Relaxed point defects in ZnAsLaO (P63mc)

Each is one defect in a periodic cell, named by the atoms that it adds and removes. Nearby atoms may have rearranged, and its site needn't be the most stable one. Unless it was free, the lattice is the bulk crystal's, which may come from another functional.

La in place of one As atom (As13La15O14Zn14, charge +2), relaxed in r2SCAN:
56
Lattice="2.0463 10.6328 0 -8.1852 7.0886 0 -2.0463 3.5443 10.8356" pbc="T T T"
Zn -7.866 7.422 0.005
Zn -6.288 10.23 0.021
Zn -4.283 13.948 0.033
Zn -4.03 7.238 0.053
Zn 0.105 7.192 0.058
Zn -1.944 10.599 0.052
La -1.475 3.199 0.218
As -6.078 5.809 0.722
As 0.213 9.625 0.731
As -6.276 12.754 0.748
As -1.983 6.014 0.803
As -4.056 9.511 0.78
As -2.108 12.952 0.85
La -6.043 8.215 2.936
La -2.024 8.264 2.926
La -4.079 11.782 2.946
La -6.073 15.358 2.911
La -4.05 4.683 3.003
La 0.122 4.823 3.09
La 0.001 11.651 3.112
O -1.832 3.415 3.242
O -6.116 10.542 3.422
O -4.07 14.158 3.423
O -4.052 7.039 3.453
O 0.068 7.141 3.466
O -2.036 10.595 3.477
O -6.053 17.717 3.45
Zn -1.917 3.455 5.383
Zn -4.022 7.011 5.489
Zn -6.004 10.538 5.453
Zn -2.02 10.61 5.519
Zn -4.06 14.125 5.454
Zn -8.103 14.2 5.491
Zn -6.059 17.686 5.496
As -4.015 4.622 6.08
As -2.015 8.252 6.136
As -8.032 11.739 6.07
As -6.051 8.212 6.168
As -4.04 11.793 6.176
As 0.063 11.775 6.169
As -6.065 15.344 6.162
La -1.839 5.756 7.948
La -8.062 9.356 8.333
La -4.102 9.458 8.317
La -6.047 13.03 8.325
La -8.221 16.447 8.326
La -4.059 16.547 8.296
La -1.949 13.002 8.359
O -1.878 3.547 8.846
O -3.719 6.772 8.92
O -2.032 10.668 8.892
O -6.073 10.764 8.865
O -8.169 14.055 8.854
O -3.989 14.194 8.884
O -6.244 17.537 8.868
Zn -6.074 8.202 10.402

La in place of one As atom (As13La15O14Zn14, charge +4), relaxed in r2SCAN:
56
Lattice="2.0463 10.6328 0 -8.1852 7.0886 0 -2.0463 3.5443 10.8356" pbc="T T T"
Zn -0.174 7.023 0.017
Zn -4.05 7.224 0.012
Zn -2.216 10.68 0.012
Zn -3.775 14.046 0.012
Zn -6.154 15.339 0.122
La -0.061 0.706 0.323
As -6.1 5.813 0.71
As -0.089 9.419 0.739
As -4.328 9.551 0.733
As -1.71 12.948 0.732
As -6.051 12.998 0.725
As -2.103 5.904 0.785
La -2.06 8.289 2.921
La -4.099 11.872 2.929
La -4.066 4.725 2.957
La -0.001 4.841 2.957
O -6.13 18.044 3.008
La -5.999 8.364 3.12
La -6.122 15.468 3.148
La -0.127 11.874 3.175
O -6.165 10.711 3.427
O -4.113 14.236 3.447
O -1.996 3.586 3.47
O -4.072 7.083 3.465
O 0.038 7.167 3.458
O -2.108 10.656 3.466
Zn -2.016 3.623 5.499
Zn -4.072 7.108 5.492
Zn -6.138 10.723 5.464
Zn -2.108 10.706 5.501
Zn -4.099 14.22 5.475
Zn -8.178 14.261 5.483
Zn -6.134 17.839 5.683
As -4.113 4.752 6.145
As -2.053 8.375 6.1
As -8.16 11.885 6.141
As -6.121 8.351 6.163
As -4.125 11.891 6.177
As -0.025 11.892 6.212
As -6.127 15.463 6.164
La -2.044 6.071 7.992
La -8.15 9.528 8.308
La -4.101 9.52 8.302
La -6.195 13.069 8.323
La -2.125 13.056 8.286
La -8.183 16.579 8.3
La -4.01 16.596 8.324
O -3.996 7.176 8.826
O -8.271 14.258 8.823
O -6.16 10.695 8.863
O -2.048 10.685 8.86
O -4.133 14.209 8.86
O -6.056 17.756 8.857
O -2.052 3.757 9.006
Zn -3.623 7.173 10.81
Zn -8.662 14.217 10.801

La in place of one As atom (As13La15O14Zn14, charge +6), relaxed in r2SCAN:
56
Lattice="2.0463 10.6328 0 -8.1852 7.0886 0 -2.0463 3.5443 10.8356" pbc="T T T"
Zn -3.868 14.07 0.006
Zn -6.141 15.41 0.073
La 0.018 0.783 0.327
As -6.09 5.841 0.719
As -0.037 9.436 0.741
As -2.09 5.924 0.811
As -4.172 9.421 0.802
As -1.902 12.877 0.801
As -6.168 13.075 0.8
O -8.165 7.556 2.821
La -4.076 4.724 2.98
La -2.035 8.298 2.97
La -4.116 11.871 2.977
La -0.004 4.863 3.06
La -6.108 15.484 3.145
La -5.976 8.341 3.181
La -0.135 11.868 3.198
O -6.192 10.689 3.423
O -1.992 3.575 3.455
O -4.039 7.069 3.484
O 0.06 7.175 3.479
O -2.116 10.649 3.479
O -4.14 14.242 3.46
Zn -2.024 3.608 5.491
Zn -4.065 7.082 5.498
Zn -6.145 10.693 5.472
Zn -2.103 10.696 5.502
Zn -4.104 14.21 5.478
Zn -8.173 14.26 5.498
Zn -6.132 17.825 5.78
As -4.114 4.733 6.146
As -2.054 8.362 6.114
As -8.167 11.871 6.148
As -6.111 8.326 6.186
As -4.123 11.872 6.161
As -0.024 11.889 6.212
As -6.136 15.446 6.164
La -2.053 6.048 7.948
La -6.158 12.997 8.242
La -8.153 9.52 8.302
La -4.082 9.513 8.255
La -2.109 13.063 8.271
La -4.072 16.535 8.281
La -8.223 16.591 8.259
O -6.137 10.663 8.83
O -2.056 10.693 8.829
O -4.136 14.179 8.833
O -4.014 7.102 8.883
O -8.266 14.211 8.892
O -6.111 17.738 8.853
O -2.026 3.806 9.027
Zn -4.445 7.329 10.745
Zn -7.756 14.483 10.718
Zn -2.237 10.585 10.8
Zn -6.11 10.686 10.8
Zn -4.192 14.145 10.802

La in place of one As atom (As13La15O14Zn14, charge -2), loosely relaxed in r2SCAN:
56
Lattice="2.0463 10.6328 0 -8.1852 7.0886 0 -2.0463 3.5443 10.8356" pbc="T T T"
Zn -4.085 7.163 0.028
Zn 0.123 7.253 0.085
Zn -6.47 10.456 0.099
Zn -1.992 10.635 0.076
Zn -3.92 14.05 0.063
As -5.992 5.759 0.675
As -2.002 6.123 0.677
As -4.093 9.52 0.689
As -6.076 12.975 0.675
As -1.761 12.984 0.746
As 0.171 9.663 0.759
La -0.631 1.982 1.341
La -0.006 4.57 2.691
La -6.254 8.324 2.707
La -4.094 4.732 2.876
La -2.095 8.208 2.886
La -4.126 11.809 2.854
La -6.152 15.304 2.874
O 0.002 7.026 3.388
O -4.13 7.121 3.416
O -6.015 10.691 3.442
La -0.245 11.642 3.406
O -4.074 14.177 3.428
O -2.206 3.495 3.502
O -6.253 17.571 3.494
O -2.231 10.51 3.581
Zn -4.11 7.089 5.438
Zn -6.15 10.635 5.425
Zn -8.168 14.114 5.398
Zn -2.045 3.541 5.499
Zn -4.082 14.188 5.452
Zn -6.122 17.655 5.488
Zn -2.167 10.541 5.63
As -6.153 8.269 6.086
As -8.186 11.789 6.128
As -4.102 4.73 6.168
As -2.03 8.199 6.174
As -4.128 11.859 6.193
As -6.151 15.307 6.178
As -0.035 11.75 6.291
La -8.116 9.38 8.249
La -4.104 9.535 8.242
La -2.04 5.891 8.338
La -4.059 16.537 8.316
La -6.17 13.015 8.368
La -2.033 13.015 8.362
La -8.189 16.49 8.4
O -1.944 3.423 8.66
O -4.166 7.241 8.667
O -6.152 10.656 8.824
O -8.207 14.149 8.844
O -2.022 10.679 8.882
O -4.081 14.183 8.871
O -6.087 17.631 8.858
Zn -3.756 7.461 10.605
Zn -9.792 10.67 10.617

La in place of one As atom (As13La15O14Zn14, charge -4), loosely relaxed in r2SCAN:
56
Lattice="2.0463 10.6328 0 -8.1852 7.0886 0 -2.0463 3.5443 10.8356" pbc="T T T"
Zn -4.168 14.212 0.031
Zn -4.073 7.072 0.121
Zn 0.029 7.275 0.074
Zn -2.191 10.555 0.089
La -1.69 2.876 0.197
Zn -7.125 9.528 0.6
As -6.15 5.897 0.754
As -2.002 5.904 0.775
As -4.324 9.421 0.78
As 0.018 9.636 0.776
As -2.322 12.871 0.835
As -6.162 13.082 0.77
La -4.12 4.676 2.829
La -2.082 8.226 2.828
La 0.085 4.703 2.893
La -4.143 11.764 2.929
La -6.155 15.342 2.855
La -6.123 8.183 3.045
La -0.015 11.693 3.076
O -2.029 3.435 3.266
O 0.002 7.124 3.421
O -4.115 14.164 3.427
O -4.058 7.018 3.459
O -6.128 10.597 3.498
O -2.087 10.574 3.46
O -6.133 17.678 3.482
Zn -2.02 3.507 5.376
Zn -4.081 14.143 5.441
Zn -8.159 14.173 5.44
Zn -4.062 7.056 5.492
Zn -6.101 10.608 5.513
Zn -2.084 10.615 5.49
Zn -6.116 17.69 5.509
As -4.065 4.689 6.061
As -2.037 8.271 6.1
As -8.183 11.781 6.085
As -0.007 11.809 6.126
As -6.11 15.335 6.107
As -6.112 8.247 6.171
As -4.085 11.812 6.188
La -1.976 5.928 8.181
La -8.182 16.525 8.239
La -4.05 16.463 8.34
La -8.092 9.397 8.356
La -6.196 12.964 8.375
La -1.995 13.173 8.398
La -3.928 9.419 8.473
O -8.03 14.219 8.564
O -1.845 3.375 8.702
O -4.294 7.152 8.799
O -6.098 10.595 8.926
O -2.025 10.894 8.893
O -4.221 14.101 8.905
O -6.105 17.687 8.861
Zn -1.461 8.039 10.313
Zn -1.98 3.852 10.753

La in place of one As atom (As13La15O14Zn14, charge +3, atomic moments summing to 0.5 μB), loosely relaxed in r2SCAN:
56
Lattice="2.0463 10.6328 0 -8.1852 7.0886 0 -2.0463 3.5443 10.8356" pbc="T T T"
Zn 0.131 7.2 0.023
Zn -4.036 7.254 0.025
Zn -1.936 10.582 0.019
Zn -4.329 13.95 0.029
La -1.391 3.154 0.26
As -6.094 5.797 0.725
As 0.224 9.637 0.711
As -6.297 12.734 0.743
As -2 5.983 0.767
As -4.044 9.508 0.771
As -2.121 12.975 0.799
La -6.035 8.215 2.941
La -2.029 8.269 2.913
La -4.089 11.78 2.949
La -6.079 15.352 2.922
La -4.047 4.676 3.054
La 0.125 4.813 3.093
La 0.013 11.644 3.118
O -1.83 3.409 3.243
O -6.114 10.541 3.434
O -4.064 14.151 3.431
O -4.045 7.038 3.454
O 0.05 7.136 3.454
O -2.036 10.602 3.464
O -6.04 17.713 3.454
Zn -1.922 3.453 5.407
Zn -4.024 7.022 5.49
Zn -6.011 10.541 5.466
Zn -2.019 10.614 5.507
Zn -4.059 14.125 5.463
Zn -8.11 14.203 5.482
Zn -6.049 17.683 5.499
As -4.017 4.634 6.101
As -2.014 8.258 6.131
As -8.049 11.751 6.076
As -6.051 8.213 6.176
As -4.037 11.794 6.171
As 0.067 11.77 6.167
As -6.067 15.338 6.16
La -1.853 5.78 7.952
La -8.09 9.367 8.317
La -4.071 9.48 8.303
La -6.052 13.017 8.307
La -1.945 13.001 8.332
La -8.201 16.438 8.31
La -4.08 16.52 8.288
O -1.879 3.557 8.826
O -8.167 14.05 8.835
O -6.078 10.718 8.852
O -2.023 10.659 8.866
O -3.992 14.193 8.864
O -6.213 17.57 8.872
O -3.774 6.842 8.976
Zn -6.085 8.219 10.648
Zn -9.895 10.983 10.813
Zn -8.318 13.752 10.831

La in place of one As atom (As13La15O14Zn14, charge +1, atomic moments summing to 0.5 μB), relaxed in r2SCAN:
56
Lattice="2.0463 10.6328 0 -8.1852 7.0886 0 -2.0463 3.5443 10.8356" pbc="T T T"
Zn -7.946 7.429 0.018
Zn -4.258 14.042 0.043
Zn -4.015 7.242 0.054
Zn 0.081 7.178 0.071
Zn -6.372 10.337 0.115
Zn -1.973 10.602 0.053
La -1.485 3.093 0.211
As -6.058 5.857 0.717
As 0.156 9.571 0.738
As -1.983 5.96 0.794
As -4.076 9.524 0.774
As -6.203 12.872 0.77
As -2.135 12.947 0.851
La -6.052 8.227 2.886
La -2.019 8.254 2.902
La -4.074 11.791 2.947
La -6.067 15.349 2.886
La -4.038 4.683 2.993
La 0.152 4.803 3.01
La 0.01 11.639 3.102
O -1.834 3.4 3.239
O -4.056 7.043 3.445
O -6.086 10.55 3.427
O -4.057 14.171 3.441
O -6.052 17.715 3.448
O 0.07 7.134 3.453
O -2.031 10.589 3.476
Zn -1.911 3.451 5.378
Zn -4.015 7.013 5.478
Zn -5.999 10.544 5.454
Zn -2.011 10.597 5.517
Zn -4.056 14.129 5.468
Zn -8.103 14.182 5.472
Zn -6.056 17.678 5.493
As -4.004 4.624 6.083
As -2.002 8.242 6.137
As -8.035 11.736 6.058
As -6.049 8.211 6.157
As -4.031 11.792 6.185
As 0.068 11.768 6.167
As -6.073 15.338 6.168
La -1.83 5.748 7.982
La -8.059 9.354 8.342
La -4.092 9.431 8.326
La -4.06 16.551 8.292
La -6.06 13.035 8.351
La -1.952 12.988 8.367
La -8.217 16.442 8.365
O -1.894 3.507 8.833
O -3.723 6.776 8.882
O -2.026 10.648 8.894
O -6.06 10.769 8.862
O -8.176 14.068 8.894
O -3.993 14.194 8.882
O -6.239 17.559 8.864
Zn -6.044 8.194 10.4

La in place of one As atom (As13La15O14Zn14, charge +5, atomic moments summing to 0.4 μB), relaxed in r2SCAN:
56
Lattice="2.0463 10.6328 0 -8.1852 7.0886 0 -2.0463 3.5443 10.8356" pbc="T T T"
Zn -3.834 14.064 0
Zn -6.145 15.394 0.079
La -0.032 0.755 0.343
As -6.091 5.83 0.715
As -0.065 9.415 0.74
As -2.1 5.923 0.799
As -4.206 9.477 0.773
As -1.844 12.903 0.781
As -6.102 13.049 0.766
O -6.126 18.14 2.859
La -4.077 4.735 2.973
La -0.001 4.834 2.98
La -2.043 8.292 2.953
La -4.102 11.875 2.958
La -5.99 8.364 3.141
La -6.119 15.47 3.138
La -0.128 11.88 3.188
O -6.165 10.709 3.429
O -2.006 3.588 3.464
O -4.056 7.081 3.477
O 0.052 7.16 3.463
O -2.108 10.651 3.476
O -4.131 14.244 3.457
Zn -2.023 3.621 5.494
Zn -4.07 7.098 5.496
Zn -6.143 10.717 5.47
Zn -2.102 10.696 5.502
Zn -4.1 14.219 5.481
Zn -8.179 14.251 5.485
Zn -6.128 17.827 5.778
As -2.051 8.365 6.114
As -8.169 11.878 6.142
As -4.112 4.748 6.15
As -6.115 8.344 6.171
As -4.119 11.883 6.169
As -0.023 11.891 6.211
As -6.136 15.45 6.16
La -2.047 6.061 7.992
La -8.157 9.537 8.304
La -4.092 9.52 8.279
La -6.164 13.033 8.274
La -2.108 13.061 8.277
La -8.203 16.583 8.285
La -4.048 16.566 8.296
O -4.024 7.135 8.848
O -6.146 10.683 8.842
O -2.048 10.684 8.849
O -8.251 14.228 8.844
O -4.125 14.199 8.84
O -6.093 17.749 8.847
O -2.04 3.776 9.013
Zn -4.155 7.236 10.799
Zn -2.217 10.563 10.832
Zn -6.109 10.717 10.818
Zn -4.201 14.174 10.815
Zn -8.129 14.31 10.789

La in place of one As atom (As13La15O14Zn14, charge -1, atomic moments summing to 0.5 μB), loosely relaxed in r2SCAN:
56
Lattice="2.0463 10.6328 0 -8.1852 7.0886 0 -2.0463 3.5443 10.8356" pbc="T T T"
Zn -4.068 7.154 0.035
Zn 0.109 7.208 0.073
Zn -2.014 10.632 0.085
Zn -3.979 14.079 0.066
Zn -6.577 10.378 0.166
As -6.014 5.803 0.697
As -1.997 6.05 0.698
As -4.109 9.505 0.716
As -6.104 12.957 0.704
As 0.124 9.593 0.772
As -1.847 12.994 0.768
La -0.826 1.859 1.286
La 0.057 4.693 2.843
La -6.134 8.324 2.825
La -4.131 11.829 2.842
La -6.117 15.352 2.846
La -4.062 4.707 2.861
La -2.081 8.205 2.854
O -2.062 3.503 3.443
O -4.109 7.092 3.412
O 0.026 7.063 3.4
La -0.301 11.619 3.414
O -4.071 14.19 3.418
O -6.184 17.688 3.427
O -6.046 10.687 3.458
O -2.263 10.495 3.583
Zn -4.079 7.061 5.445
Zn -8.154 14.168 5.423
Zn -4.085 14.208 5.442
Zn -2.004 3.535 5.478
Zn -6.12 10.647 5.457
Zn -6.104 17.684 5.451
Zn -2.183 10.546 5.644
As -4.082 4.705 6.139
As -6.123 8.27 6.076
As -8.164 11.816 6.127
As -2.029 8.211 6.173
As -4.125 11.885 6.189
As -6.137 15.345 6.161
As -0.022 11.745 6.268
La -8.09 9.363 8.235
La -4.107 9.556 8.243
La -2.043 5.877 8.314
La -4.057 16.532 8.314
La -6.182 13.03 8.392
La -2.036 13.015 8.361
La -8.188 16.476 8.421
O -1.915 3.385 8.611
O -4.177 7.263 8.626
O -6.151 10.672 8.837
O -2.02 10.676 8.874
O -8.238 14.135 8.873
O -4.089 14.187 8.885
O -6.089 17.63 8.868
Zn -3.767 7.425 10.543
Zn -9.81 10.657 10.546

La in place of one As atom (As13La15O14Zn14, charge -3, atomic moments summing to 0.5 μB), relaxed in r2SCAN:
56
Lattice="2.0463 10.6328 0 -8.1852 7.0886 0 -2.0463 3.5443 10.8356" pbc="T T T"
Zn -4.198 14.218 0.023
Zn -4.067 7.061 0.101
Zn 0.029 7.28 0.069
Zn -2.203 10.556 0.084
La -1.707 2.914 0.201
Zn -7.15 9.548 0.617
As -6.142 5.893 0.757
As -1.988 5.911 0.776
As -4.32 9.407 0.775
As 0.017 9.648 0.763
As -2.341 12.877 0.805
As -6.175 13.077 0.77
La -4.111 4.676 2.839
La -2.077 8.231 2.838
La 0.092 4.709 2.925
La -4.138 11.763 2.926
La -6.143 15.337 2.858
La -6.114 8.18 3.048
La 0.003 11.693 3.082
O -2.022 3.446 3.271
O -0.003 7.119 3.42
O -4.102 14.161 3.422
O -4.051 7.011 3.458
O -6.123 10.595 3.496
O -2.078 10.589 3.454
O -6.131 17.677 3.484
Zn -2.019 3.512 5.384
Zn -4.079 14.142 5.438
Zn -8.162 14.17 5.44
Zn -4.065 7.048 5.489
Zn -6.09 10.601 5.514
Zn -2.077 10.621 5.485
Zn -6.112 17.687 5.512
As -4.066 4.686 6.074
As -2.043 8.271 6.095
As -8.173 11.776 6.085
As -0.001 11.814 6.132
As -6.114 15.329 6.102
As -6.109 8.242 6.18
As -4.08 11.812 6.187
La -1.939 5.943 8.171
La -8.194 16.52 8.229
La -4.103 16.471 8.317
La -8.11 9.412 8.357
La -6.179 12.961 8.368
La -1.998 13.149 8.39
La -3.934 9.403 8.453
O -8.035 14.196 8.56
O -1.872 3.43 8.74
O -4.286 7.085 8.821
O -6.098 10.585 8.911
O -2.039 10.883 8.883
O -4.201 14.12 8.898
O -6.13 17.699 8.85
Zn -1.47 8.046 10.31
Zn -10.125 10.924 10.81

La in place of one Zn atom (As14La15O14Zn13, charge +1), loosely relaxed in r2SCAN:
56
Lattice="2.0463 10.6328 0 -8.1852 7.0886 0 -2.0463 3.5443 10.8356" pbc="T T T"
Zn -2.133 3.61 0.024
Zn -0.002 6.988 0.023
Zn -4.023 7.13 0.026
Zn -2.118 10.593 0.024
Zn -6.1 10.724 0.025
Zn -4.029 14.087 0.029
La -8.168 7.12 0.205
As -4.156 9.449 0.732
As -1.997 12.915 0.735
As -6.096 13.045 0.742
As -0.012 2.726 0.79
As -5.865 5.737 0.796
As -2.052 5.92 0.757
As -0.25 9.262 0.788
La -4.059 4.702 2.941
La 0.007 4.77 2.947
La -2.078 8.259 2.936
La -4.09 11.813 2.883
La -6.075 8.321 2.96
La -0.059 11.842 2.969
La -6.12 15.285 2.961
O -6.135 17.733 3.268
O -2.029 3.531 3.474
O -4.111 7.08 3.47
O 0.004 7.11 3.469
O -6.125 10.648 3.465
O -2.065 10.646 3.463
O -4.082 14.151 3.464
Zn -6.139 17.711 5.383
Zn -2.04 3.546 5.494
Zn -4.093 7.075 5.49
Zn -6.144 10.637 5.479
Zn -2.062 10.638 5.479
Zn -8.186 14.194 5.49
Zn -4.094 14.167 5.48
As -6.154 8.256 6.122
As 0.011 11.807 6.139
As -6.137 15.379 6.135
As -4.099 4.721 6.179
As -2.059 8.288 6.164
As -8.19 11.828 6.172
As -4.113 11.811 6.159
La -2.056 6.005 8.24
La -8.111 9.405 8.237
La -2.13 12.944 8.229
La -4.101 9.458 8.324
La -6.167 12.995 8.312
La -4.084 16.516 8.316
La -8.173 16.563 8.316
O -2.042 3.525 8.817
O -4.11 7.109 8.833
O -6.139 10.634 8.834
O -2.049 10.621 8.829
O -4.117 14.147 8.833
O -8.19 14.222 8.832
O -6.098 17.71 8.838

La in place of one Zn atom (As14La15O14Zn13, charge +2, atomic moments summing to 0.6 μB), loosely relaxed in r2SCAN:
56
Lattice="2.0463 10.6328 0 -8.1852 7.0886 0 -2.0463 3.5443 10.8356" pbc="T T T"
Zn -4.017 7.091 0.023
Zn -2.063 10.591 0.002
Zn -6.015 10.716 0.002
Zn -4.018 14.109 0.015
La 1.91 10.71 0.243
As -4.097 9.434 0.743
As -1.981 12.931 0.728
As 0.057 2.791 0.778
As -5.942 5.786 0.769
As -2.028 5.919 0.757
As -0.315 9.119 0.765
As -6.064 13.027 0.751
La -4.098 11.813 2.909
La -4.09 4.725 2.951
La 0.004 4.783 2.995
La -6.095 8.327 2.972
La -2.1 8.264 3.015
La -0.084 11.874 3.04
La -6.129 15.288 2.97
O -6.178 17.749 3.243
O -2.049 3.557 3.477
O -4.125 7.084 3.475
O 0 7.111 3.476
O -6.127 10.65 3.471
O -2.064 10.648 3.475
O -4.082 14.155 3.454
Zn -6.145 17.715 5.379
Zn -2.045 3.562 5.502
Zn -4.111 7.075 5.501
Zn -6.15 10.632 5.487
Zn -2.06 10.639 5.495
Zn -8.181 14.194 5.497
Zn -4.09 14.17 5.474
As -6.171 8.261 6.124
As -4.116 11.811 6.148
As 0.015 11.817 6.142
As -6.131 15.383 6.12
As -4.1 4.722 6.179
As -2.062 8.285 6.163
As -8.191 11.827 6.183
La -2.038 6.012 8.219
La -2.127 12.93 8.193
La -8.142 9.428 8.282
La -4.105 9.453 8.288
La -6.149 12.987 8.294
La -4.083 16.519 8.291
La -8.152 16.553 8.289
O -4.097 7.108 8.822
O -6.137 10.626 8.841
O -2.037 10.592 8.801
O -4.097 14.147 8.828
O -8.159 14.217 8.821
O -6.091 17.719 8.837
O -2.083 3.551 8.868
Zn -4.128 7.116 10.83
Zn -1.989 10.439 10.797

Zn in place of one O atom (As14La14O13Zn15, charge +2), relaxed in r2SCAN:
56
Lattice="2.0463 10.6328 0 -8.1852 7.0886 0 -2.0463 3.5443 10.8356" pbc="T T T"
Zn -2.048 3.544 0.076
Zn -4.108 7.084 0.069
Zn 0.01 7.092 0.071
Zn -6.111 10.558 0.07
Zn -1.989 10.683 0.066
Zn -4.166 14.196 0.067
As -2.04 5.91 0.748
As -4.004 9.452 0.723
As -6.163 12.917 0.73
As -2.088 13.054 0.721
As -0.001 2.261 0.814
As -6.214 5.95 0.831
As 0.088 9.488 0.826
Zn -6.149 17.734 2.254
La -0.053 4.649 2.928
La -4.131 4.815 2.937
La -1.946 8.258 2.937
La -4.095 11.815 2.892
La -5.777 8.476 2.975
La -0.368 12.02 2.978
La -6.13 14.951 2.978
O -2.145 3.639 3.479
O -0.024 6.956 3.48
O -3.959 7.131 3.485
O -2.145 10.611 3.474
O -6.108 10.716 3.47
O -4.027 14.104 3.479
Zn -6.13 17.716 5.073
Zn -2.07 3.557 5.531
Zn -4.058 7.104 5.537
Zn -6.137 10.64 5.515
Zn -2.062 10.618 5.52
Zn -8.18 14.152 5.532
Zn -4.086 14.163 5.525
As -6.176 8.242 6.075
As 0.043 11.779 6.055
As -6.141 15.411 6.077
As -4.116 4.75 6.181
As -2.029 8.277 6.2
As -8.19 11.802 6.175
As -4.103 11.805 6.194
La -8.171 9.424 8.242
La -2.072 12.993 8.243
La -2.048 5.924 8.281
La -6.137 12.982 8.323
La -8.191 16.541 8.333
La -4.101 16.552 8.328
La -4.09 9.455 8.361
O -2.044 3.519 8.728
O -4.083 7.086 8.89
O -6.166 10.611 8.883
O -2.03 10.666 8.884
O -8.179 14.147 8.886
O -4.058 14.192 8.886
O -6.163 17.747 8.891
Zn -2.046 3.529 10.634

Zn in place of one O atom (As14La14O13Zn15, charge -2, atomic moments summing to 1 μB), loosely relaxed in r2SCAN:
56
Lattice="2.0463 10.6328 0 -8.1852 7.0886 0 -2.0463 3.5443 10.8356" pbc="T T T"
Zn -2.051 3.57 0.003
Zn -6.148 10.614 0.001
Zn -6.145 17.713 0.208
As -4.048 9.465 0.633
As -6.136 12.954 0.636
As -2.062 13.008 0.632
As -0.013 2.395 0.688
As -6.091 5.884 0.663
As -2.043 5.908 0.702
As -0.034 9.409 0.684
La -0.26 11.973 2.844
La -6.137 15.061 2.835
La -0.033 4.638 2.885
La -4.148 4.798 2.887
La -1.957 8.278 2.893
La -5.876 8.421 2.855
La -4.087 11.809 2.864
Zn -6.12 17.72 3.016
O -2.119 3.652 3.444
O -0.049 6.969 3.44
O -3.965 7.101 3.439
O -2.141 10.61 3.44
O -6.108 10.74 3.444
O -4.013 14.115 3.437
Zn -6.161 17.738 5.361
Zn -2.076 3.542 5.477
Zn -4.091 7.11 5.473
Zn -6.14 10.642 5.483
Zn -2.044 10.625 5.482
Zn -8.18 14.144 5.475
Zn -4.085 14.175 5.475
As -6.148 8.286 6.147
As -6.149 15.357 6.125
As -4.104 4.749 6.153
As -2.036 8.263 6.152
As -8.206 11.796 6.162
As -4.087 11.821 6.162
As -0.016 11.829 6.171
La -8.179 16.532 8.248
La -4.121 16.561 8.238
La -2.057 5.885 8.349
La -8.212 9.444 8.3
La -4.11 9.45 8.295
La -6.131 13.012 8.273
La -2.031 12.995 8.339
O -4.097 7.096 8.812
O -2.038 10.611 8.805
O -6.13 10.656 8.792
O -8.18 14.163 8.807
O -4.082 14.205 8.794
O -6.154 17.711 8.798
O -2.05 3.56 8.886
Zn -6.119 10.625 10.822
Zn -2.064 10.612 10.832
Zn -4.067 14.187 10.818
Zn -6.146 17.726 10.821

Zn in place of one O atom (As14La14O13Zn15, charge -4), loosely relaxed in r2SCAN:
56
Lattice="2.0463 10.6328 0 -8.1852 7.0886 0 -2.0463 3.5443 10.8356" pbc="T T T"
Zn -2.037 3.565 0.005
Zn -0.028 7.097 0
Zn -2.012 10.644 0.003
Zn -6.103 17.72 0.22
As -6.039 5.888 0.611
As -4.052 9.474 0.619
As -6.136 12.986 0.595
As -2.062 13.016 0.609
As 0.006 2.421 0.654
As -2.034 5.907 0.679
As -0.021 9.424 0.669
La 0.023 4.68 2.848
La -5.91 8.366 2.841
La -4.112 11.85 2.839
La -4.13 4.748 2.895
La -1.989 8.293 2.866
La -6.162 15 2.931
Zn -6.233 17.682 2.937
La -0.341 12.009 2.952
O -6.113 10.656 3.431
O -2.026 3.717 3.486
O -0.139 6.986 3.478
O -3.96 7.058 3.461
O -2.195 10.565 3.48
O -3.978 14.168 3.484
Zn -6.197 17.69 5.267
Zn -6.135 10.631 5.449
Zn -2.05 3.57 5.499
Zn -4.096 7.102 5.477
Zn -2.058 10.618 5.495
Zn -8.202 14.133 5.49
Zn -4.077 14.178 5.494
As -6.165 8.271 6.128
As -6.156 15.338 6.147
As -4.092 4.75 6.186
As -2.043 8.26 6.18
As -8.181 11.796 6.185
As -4.092 11.818 6.157
As -0.019 11.838 6.17
La -8.18 16.537 8.244
La -4.116 16.564 8.232
La -8.198 9.433 8.297
La -4.107 9.446 8.278
La -6.115 13.011 8.278
La -2.024 13.003 8.347
La -2.045 5.891 8.356
O -4.096 7.098 8.805
O -2.044 10.621 8.799
O -6.101 10.672 8.767
O -8.164 14.17 8.8
O -4.075 14.206 8.799
O -6.155 17.699 8.785
O -2.036 3.557 8.894
Zn -6.098 10.628 10.801
Zn -8.19 14.182 10.83
Zn -6.138 17.739 10.83

Zn in place of one O atom (As14La14O13Zn15, charge +1, atomic moments summing to 0.5 μB), loosely relaxed in r2SCAN:
56
Lattice="2.0463 10.6328 0 -8.1852 7.0886 0 -2.0463 3.5443 10.8356" pbc="T T T"
Zn -0.005 7.082 0.047
Zn -2.043 3.535 0.077
Zn -4.106 7.085 0.074
Zn -6.124 10.573 0.077
Zn -2.01 10.661 0.051
Zn -4.151 14.196 0.075
As -2.042 5.898 0.748
As -4.03 9.454 0.731
As -6.165 12.933 0.736
As -2.08 13.033 0.722
As 0 2.265 0.805
As -6.209 5.949 0.813
As 0.044 9.455 0.751
Zn -6.164 17.738 2.241
La -0.047 4.654 2.933
La -4.132 4.797 2.935
La -1.954 8.261 2.912
La -4.093 11.819 2.896
La -5.802 8.458 3.011
La -0.322 11.997 2.986
La -6.141 15.015 2.976
O -2.126 3.645 3.481
O -0.032 6.97 3.48
O -3.958 7.123 3.492
O -2.137 10.6 3.473
O -6.099 10.712 3.49
O -4.034 14.125 3.471
Zn -6.097 17.737 5.091
Zn -2.069 3.55 5.53
Zn -4.052 7.094 5.539
Zn -6.129 10.643 5.531
Zn -2.055 10.62 5.516
Zn -8.176 14.154 5.528
Zn -4.1 14.176 5.516
As -6.148 8.253 6.123
As 0.047 11.778 6.086
As -6.147 15.421 6.104
As -4.117 4.74 6.182
As -2.026 8.276 6.194
As -8.187 11.804 6.177
As -4.095 11.817 6.19
La -8.164 9.425 8.247
La -2.048 5.924 8.281
La -6.144 12.987 8.328
La -2.079 12.983 8.259
La -8.174 16.541 8.318
La -4.101 16.554 8.321
La -4.093 9.453 8.354
O -2.044 3.527 8.715
O -4.075 7.085 8.892
O -6.156 10.62 8.888
O -2.028 10.641 8.861
O -8.188 14.151 8.891
O -4.082 14.192 8.869
O -6.151 17.747 8.898
Zn -0.019 14.153 10.628
